Relaxed structures: Ir(001) on ZnWO4(010) (wolframite structure)

The metal film is strained to fit the substrate, and the learned potential PET-MAD placed it. DFT then relaxed the substrate's upper half and the film's two nearest planes, with the rest of the film rigid.

The substrate's slab alone (64 O, 16 W and 16 Zn atoms), relaxed in r2SCAN+rVV10:
96
Lattice="-0.0761 9.3138 0 -9.8025 0 0 0 0 28.9961" pbc="T T F"
O -7.018 1.201 5.503
O -2.116 1.201 5.503
O -5.257 3.467 5.5
O -0.355 3.467 5.5
O -7.056 5.858 5.503
O -2.154 5.858 5.503
O -5.295 8.124 5.5
O -0.394 8.124 5.5
Zn -8.568 0.006 6.032
Zn -3.667 0.006 6.032
Zn -8.606 4.663 6.032
Zn -3.705 4.663 6.032
W -6.138 2.337 6.558
W -1.237 2.337 6.558
W -6.176 6.994 6.558
W -1.275 6.994 6.558
O -9.531 1.3 7.081
O -4.63 1.3 7.081
O -7.649 3.365 7.081
O -2.747 3.365 7.081
O -9.569 5.957 7.081
O -4.668 5.957 7.081
O -7.687 8.021 7.081
O -2.785 8.021 7.081
O -7.061 1.315 8.256
O -2.159 1.315 8.256
O -5.225 3.344 8.253
O -0.324 3.344 8.253
O -7.099 5.972 8.256
O -2.197 5.972 8.256
O -5.263 8.001 8.253
O -0.362 8.001 8.253
W -8.594 2.326 8.725
W -3.692 2.326 8.725
W -8.632 6.983 8.725
W -3.73 6.983 8.725
Zn -6.164 4.655 9.477
Zn -1.263 4.655 9.477
Zn -6.202 9.312 9.477
Zn -1.301 9.312 9.477
O -9.337 1.134 9.826
O -4.436 1.134 9.826
O -7.855 3.523 9.826
O -2.954 3.523 9.826
O -9.375 5.79 9.826
O -4.474 5.79 9.826
O -7.893 8.18 9.826
O -2.992 8.18 9.826
O -6.887 1.134 11.219
O -1.986 1.134 11.219
O -5.404 3.523 11.219
O -0.503 3.523 11.219
O -6.925 5.79 11.219
O -2.024 5.79 11.219
O -5.442 8.18 11.219
O -0.541 8.18 11.219
Zn -8.577 0 11.568
Zn -3.675 0 11.568
Zn -8.615 4.656 11.568
Zn -3.713 4.656 11.568
W -6.146 2.329 12.32
W -1.244 2.329 12.32
W -6.184 6.986 12.32
W -1.282 6.986 12.32
O -9.513 1.313 12.79
O -4.612 1.313 12.79
O -7.679 3.341 12.789
O -2.777 3.341 12.789
O -9.551 5.97 12.79
O -4.65 5.97 12.79
O -7.717 7.998 12.789
O -2.815 7.998 12.789
O -7.089 1.293 13.963
O -2.187 1.293 13.963
O -5.205 3.357 13.963
O -0.304 3.357 13.963
O -7.127 5.95 13.963
O -2.225 5.95 13.963
O -5.243 8.014 13.963
O -0.342 8.014 13.963
W -8.598 2.324 14.486
W -3.697 2.324 14.486
W -8.636 6.98 14.486
W -3.735 6.98 14.486
Zn -6.167 4.653 15.011
Zn -1.266 4.653 15.011
Zn -6.205 9.31 15.011
Zn -1.304 9.31 15.011
O -9.478 1.192 15.541
O -4.577 1.192 15.541
O -7.718 3.457 15.54
O -2.816 3.457 15.54
O -9.516 5.849 15.541
O -4.615 5.849 15.541
O -7.756 8.114 15.54
O -2.855 8.114 15.54

The strained film alone (52 Ir atoms), relaxed in r2SCAN+rVV10:
52
Lattice="-0.0761 9.3138 0 -9.8025 0 0 0 0 28.9961" pbc="T T F"
Ir -4.269 0.406 17.68
Ir -0.505 1.122 17.68
Ir -6.543 1.839 17.68
Ir -2.778 2.555 17.68
Ir -8.817 3.272 17.68
Ir -5.052 3.988 17.68
Ir -1.288 4.704 17.68
Ir -7.326 5.421 17.68
Ir -3.562 6.137 17.68
Ir -9.6 6.854 17.68
Ir -5.836 7.57 17.68
Ir -2.071 8.287 17.68
Ir -8.109 9.003 17.68
Ir -6.151 0.048 19.555
Ir -2.386 0.764 19.555
Ir -8.425 1.48 19.555
Ir -4.66 2.197 19.555
Ir -0.896 2.913 19.555
Ir -6.934 3.63 19.555
Ir -3.17 4.346 19.555
Ir -9.208 5.063 19.555
Ir -5.444 5.779 19.555
Ir -1.679 6.496 19.555
Ir -7.717 7.212 19.555
Ir -3.953 7.928 19.555
Ir -0.189 8.645 19.555
Ir -4.268 0.406 21.53
Ir -0.504 1.123 21.53
Ir -6.542 1.839 21.53
Ir -2.778 2.556 21.53
Ir -8.816 3.272 21.53
Ir -5.051 3.989 21.53
Ir -1.287 4.705 21.53
Ir -7.325 5.421 21.53
Ir -3.561 6.138 21.53
Ir -9.599 6.854 21.53
Ir -5.835 7.571 21.53
Ir -2.07 8.287 21.53
Ir -8.108 9.004 21.53
Ir -6.15 0.048 23.447
Ir -2.386 0.765 23.447
Ir -8.424 1.481 23.447
Ir -4.66 2.197 23.447
Ir -0.895 2.914 23.447
Ir -6.934 3.63 23.447
Ir -3.169 4.347 23.447
Ir -9.207 5.063 23.447
Ir -5.443 5.78 23.447
Ir -1.679 6.496 23.447
Ir -7.717 7.212 23.447
Ir -3.953 7.929 23.447
Ir -0.188 8.645 23.447
